Relaxed structures: Zn0.75Mg0.25Se0.25Te0.75/Cd0.9375Mg0.0625Se0.8125Te0.1875 on GaSb(110)

Each layer is strained to the substrate's lattice, and an alloy is one quasirandom cell.

Bulk Zn0.75Mg0.25Se0.25Te0.75, strained in its (110) plane (4 Mg, 4 Se, 12 Te and 12 Zn atoms), relaxed in r2SCAN+rVV10:
32
Lattice="8.6394 0 0 0 12.218 0 0 0 8.518" pbc="T T T"
Te 6.502 4.617 1.09
Te 2.136 4.742 1.097
Zn 4.348 6.135 1.093
Se 2.033 10.619 1.12
Se 6.586 10.598 1.116
Mg 4.323 11.908 1.083
Zn 8.603 12.071 1.128
Zn 8.611 6.229 1.165
Se 8.544 1.485 3.05
Zn 2.051 9.118 3.124
Zn 6.59 9.121 3.116
Te 4.37 1.478 3.198
Mg 2.017 2.963 3.177
Zn 6.539 2.991 3.168
Te 4.335 7.721 3.161
Se 8.627 7.692 3.178
Mg 8.633 0.076 5.172
Zn 8.607 6.271 5.241
Te 6.515 4.614 5.291
Te 2.132 4.763 5.273
Zn 4.355 6.193 5.311
Te 2.194 10.63 5.311
Te 6.477 10.598 5.306
Zn 4.359 12.139 5.299
Te 4.41 1.451 7.441
Mg 2.185 3.083 7.443
Te 8.594 1.472 7.548
Zn 6.504 3.077 7.463
Te 4.335 7.714 7.502
Te 8.628 7.694 7.483
Zn 2.136 9.218 7.569
Zn 6.511 9.226 7.568

Bulk Cd0.9375Mg0.0625Se0.8125Te0.1875, strained in its (110) plane (15 Cd, 1 Mg, 13 Se and 3 Te atoms), relaxed in r2SCAN+rVV10:
32
Lattice="8.6394 0 0 0 12.218 0 0 0 8.8507" pbc="T T T"
Cd 4.315 0.024 1.113
Se 2.197 4.568 1.141
Se 6.439 4.579 1.149
Cd 4.311 6.167 1.111
Se 2.206 10.662 1.143
Se 6.436 10.655 1.143
Cd 0.002 6.042 1.201
Cd 0.005 12.111 1.195
Cd 6.475 2.962 3.242
Se 0.03 1.489 3.305
Se 4.3 1.481 3.307
Cd 2.18 3.054 3.322
Se 4.305 7.599 3.345
Se 0.014 7.659 3.3
Cd 6.451 9.14 3.327
Cd 2.188 9.168 3.316
Cd 0.09 6.112 5.439
Cd 8.636 12.146 5.443
Cd 4.322 0.048 5.526
Se 2.25 4.598 5.491
Te 6.401 4.601 5.493
Mg 4.203 6.25 5.521
Se 2.2 10.679 5.497
Se 6.439 10.673 5.496
Cd 2.245 3.172 7.735
Se 4.306 7.606 7.716
Cd 2.258 9.281 7.747
Cd 6.382 9.253 7.738
Te 0.024 1.485 7.758
Se 4.295 1.488 7.758
Cd 6.394 3.087 7.828
Te 0.014 7.645 7.766

A superlattice of the two layers (30 Cd, 10 Mg, 34 Se, 30 Te and 24 Zn atoms), relaxed in r2SCAN:
128
Lattice="8.6394 0 0 0 12.218 0 0 0 34.7374" pbc="T T T"
Te 2.177 4.763 0.996
Zn 4.347 6.245 0.974
Mg 4.322 12.081 1.041
Te 6.497 4.716 1.145
Zn 0.009 6.257 1.199
Se 6.549 10.728 1.157
Se 2.076 10.76 1.23
Zn 8.615 12.123 1.191
Se 8.545 1.585 3.066
Mg 2.032 3.04 3.129
Te 4.328 7.781 3.098
Zn 6.579 9.195 3.104
Te 4.379 1.579 3.196
Zn 6.537 3.087 3.214
Se 8.638 7.77 3.174
Zn 2.066 9.2 3.159
Mg 8.606 0.154 5.181
Te 2.127 4.826 5.24
Zn 8.611 6.346 5.232
Zn 4.352 0.005 5.288
Te 6.516 4.7 5.323
Zn 4.35 6.26 5.263
Te 2.182 10.724 5.326
Te 6.463 10.668 5.301
Te 4.388 1.537 7.435
Mg 2.165 3.178 7.445
Te 8.584 1.558 7.543
Zn 6.487 3.152 7.487
Te 4.325 7.776 7.467
Te 8.631 7.769 7.472
Zn 2.136 9.295 7.561
Zn 6.5 9.29 7.558
Te 6.498 4.692 9.623
Te 2.134 4.8 9.642
Zn 4.343 6.208 9.585
Se 2.043 10.71 9.618
Se 6.583 10.677 9.62
Mg 4.333 11.992 9.596
Zn 8.605 12.154 9.637
Zn 8.613 6.297 9.664
Se 8.547 1.547 11.572
Zn 2.055 9.211 11.614
Zn 6.583 9.205 11.625
Te 4.372 1.546 11.715
Mg 2.019 3.019 11.733
Zn 6.543 3.052 11.696
Te 4.328 7.797 11.659
Se 8.63 7.78 11.659
Mg 8.608 0.158 13.709
Zn 8.616 6.334 13.688
Te 6.519 4.689 13.799
Zn 4.348 6.223 13.778
Te 2.179 10.716 13.806
Te 6.462 10.67 13.836
Zn 4.348 12.216 13.824
Te 2.127 4.802 13.85
Te 4.378 1.591 15.936
Te 8.63 7.742 15.921
Te 8.597 1.659 16.002
Zn 6.475 3.195 16.003
Te 4.328 7.707 15.978
Zn 2.167 9.225 15.999
Mg 2.181 3.255 16.145
Zn 6.472 9.234 16.059
Se 6.465 4.479 18.089
Se 6.477 10.539 18.137
Se 2.168 10.556 18.065
Cd 8.609 6.043 18.166
Cd -0.001 12.078 18.16
Cd 4.328 12.096 18.154
Se 2.162 4.555 18.309
Cd 4.34 6.061 18.257
Cd 6.481 2.869 20.204
Se 0.03 1.383 20.333
Se 4.304 1.374 20.338
Se 0.014 7.584 20.324
Cd 2.179 9.111 20.295
Cd 2.177 2.947 20.416
Se 4.306 7.551 20.447
Cd 6.465 9.071 20.364
Te 6.393 4.51 22.471
Cd 0.084 6.023 22.46
Se 2.204 10.592 22.509
Se 6.443 10.597 22.537
Cd 0.003 12.062 22.486
Se 2.256 4.523 22.557
Mg 4.204 6.178 22.6
Cd 4.325 12.187 22.576
Te 0.025 1.401 24.804
Se 4.304 1.41 24.804
Cd 6.402 3.019 24.829
Cd 2.247 3.086 24.785
Se 4.312 7.531 24.782
Te 0.016 7.555 24.795
Cd 2.255 9.202 24.773
Cd 6.394 9.175 24.777
Se 2.197 4.504 27.021
Se 6.449 4.501 27.017
Cd 4.321 6.089 27.028
Se 2.207 10.571 27.038
Se 6.447 10.569 27.04
Cd 4.321 12.152 27.005
Cd 0.004 5.979 27.103
Cd 0.012 12.038 27.104
Cd 6.48 2.905 29.124
Se 0.032 1.419 29.217
Se 4.306 1.415 29.187
Cd 2.182 2.985 29.185
Se 0.017 7.561 29.232
Cd 6.458 9.048 29.22
Cd 2.192 9.076 29.219
Se 4.312 7.507 29.273
Se 2.258 4.532 31.347
Cd 0.008 12.054 31.342
Te 6.387 4.518 31.404
Cd 0.083 6.027 31.398
Se 2.209 10.589 31.404
Se 6.44 10.604 31.37
Cd 4.321 12.192 31.393
Mg 4.201 6.203 31.478
Cd 2.238 3.03 33.53
Te 0.032 1.314 33.715
Se 4.294 1.336 33.671
Cd 6.411 2.937 33.701
Te 0.007 7.622 33.707
Se 4.308 7.619 33.654
Cd 2.225 9.289 33.731
Cd 6.407 9.255 33.653
